Relaxed structures: In0.1875Ga0.8125Sb/AlAs0.5Sb0.5 on GaSb(001)

Each layer is strained to the substrate's lattice, and an alloy is one quasirandom cell.

A superlattice of the two layers (Al24As14Ga20In4Sb34), relaxed in r2SCAN:
96
Lattice="8.6394 0 0 0 8.6394 0 0 0 35.921" pbc="T T T"
In 8.612 0.01 0.745
Ga 4.318 4.225 0.724
Ga -0.001 4.311 0.708
Ga 4.343 0.092 0.758
Sb 2.173 4.3 2.273
Sb 6.464 4.301 2.275
Sb 2.257 0.02 2.355
Sb 6.378 0.02 2.401
Ga 2.225 6.461 3.835
Ga 2.196 2.179 3.876
Ga 6.443 2.19 3.891
Ga 6.417 6.451 3.852
Sb 0.003 2.164 5.333
Sb 0.005 6.475 5.278
Sb 4.316 2.176 5.495
Sb 4.317 6.464 5.489
Ga 4.318 4.321 7.05
In 0 8.624 7.048
Ga 4.319 0 7.053
In 0.002 4.335 7.054
Sb 2.263 4.324 8.683
Sb 6.377 4.324 8.685
Sb 2.248 8.636 8.706
Sb 6.391 8.636 8.707
Ga 2.214 2.178 10.228
Ga 6.426 2.175 10.234
Ga 2.216 6.462 10.233
Ga 6.424 6.464 10.239
Sb 0.004 2.246 11.693
Sb 0.004 6.393 11.694
Sb 4.316 2.162 11.849
Sb 4.315 6.477 11.849
In 0.019 0 13.338
Ga 0 4.32 13.341
Ga 4.32 4.322 13.393
Ga 4.309 8.636 13.385
Sb 2.152 4.323 14.924
Sb 6.488 4.323 14.921
Sb 2.241 8.635 15.017
Sb 6.405 8.635 14.96
Ga 2.183 2.185 16.504
Ga 6.456 2.155 16.465
Ga 2.173 6.454 16.522
Ga 6.47 6.484 16.481
Sb 8.621 2.144 17.987
Sb 8.622 6.492 18.034
Sb 4.339 2.168 18.06
Sb 4.342 6.473 18.062
Al 8.535 4.294 19.535
Al 4.327 0 19.629
Al 8.631 0.025 19.597
Al 4.435 4.321 19.608
As 2.14 0.02 20.953
As 6.497 0.014 20.953
Sb 2.139 4.309 21.003
As 6.511 4.302 20.994
Al 6.496 2.139 22.332
Al 6.568 6.494 22.274
Al 2.149 2.038 22.43
Al 2.054 6.611 22.374
As 4.356 2.11 23.704
As 8.608 2.121 23.713
As 8.597 6.523 23.726
Sb 4.345 6.509 23.767
Al 8.628 4.312 24.999
Al 8.533 0.014 25.105
Al 4.325 4.174 25.11
Al 4.442 0.126 25.218
Sb 2.13 0.039 26.603
As 6.527 0.051 26.592
Sb 2.12 4.273 26.608
Sb 6.514 4.288 26.615
Al 6.49 6.618 27.983
Al 6.598 2.039 28.103
Al 2.157 6.483 28.104
Al 2.023 2.146 28.223
Sb 4.351 2.113 29.588
As 8.587 2.111 29.614
Sb 4.366 6.531 29.595
Sb 8.599 6.511 29.605
Al 8.511 4.196 30.988
Al 8.624 0.107 31.114
Al 4.466 4.315 31.064
Al 4.326 0.012 31.224
Sb 2.149 4.293 32.411
As 2.115 0.043 32.502
As 6.518 0.032 32.517
As 6.51 4.282 32.479
Al 6.591 6.467 33.772
Al 2.033 6.562 33.826
Al 2.162 2.096 33.935
Al 6.482 2.167 33.879
As 4.335 2.142 35.238
As 8.627 2.242 35.2
As 8.618 6.403 35.206
Sb 4.327 6.494 35.217
